Relaxed crystal structures

In2Ga3 (R-3m), relaxed in r2SCAN:
{"group": "R-3m", "cell": {"a": 5.656, "c": 23.272}, "sites": [["In", "6c", 0, 0, 0.0658], ["In", "6c", 0, 0, 0.3379], ["Ga", "18h", 0.1634, 0.8366, 0.2152]]}

Hf2Ga3 (Fdd2), relaxed in r2SCAN:
{"group": "Fdd2", "cell": {"a": 9.357, "b": 13.605, "c": 5.446}, "sites": [["Hf", "16b", 0.0688, 0.1977, 0], ["Ga", "8a", 0, 0, 0.132], ["Ga", "16b", 0.0698, 0.1155, 0.5102]]}

Cu2Ga3 (P-3m1), relaxed in r2SCAN:
{"group": "P-3m1", "cell": {"a": 4.155, "c": 4.994}, "sites": [["Cu", "2d", "1/3", "2/3", 0.1454], ["Ga", "1a", 0, 0, 0], ["Ga", "2d", "1/3", "2/3", 0.637]]}

Pd2Ga3 (P-3m1), no spin, relaxed in r2SCAN:
{"group": "P-3m1", "cell": {"a": 4.256, "c": 5.177}, "sites": [["Pd", "2d", "1/3", "2/3", 0.1513], ["Ga", "1a", 0, 0, 0], ["Ga", "2d", "1/3", "2/3", 0.6385]]}

Hf2Ga3 (I4/mmm), relaxed in r2SCAN:
{"group": "I4/mmm", "cell": {"a": 3.097, "c": 18.505}, "sites": [["Hf", "4e", 0, 0, 0.3953], ["Ga", "2a", 0, 0, 0], ["Ga", "4e", 0, 0, 0.2057]]}
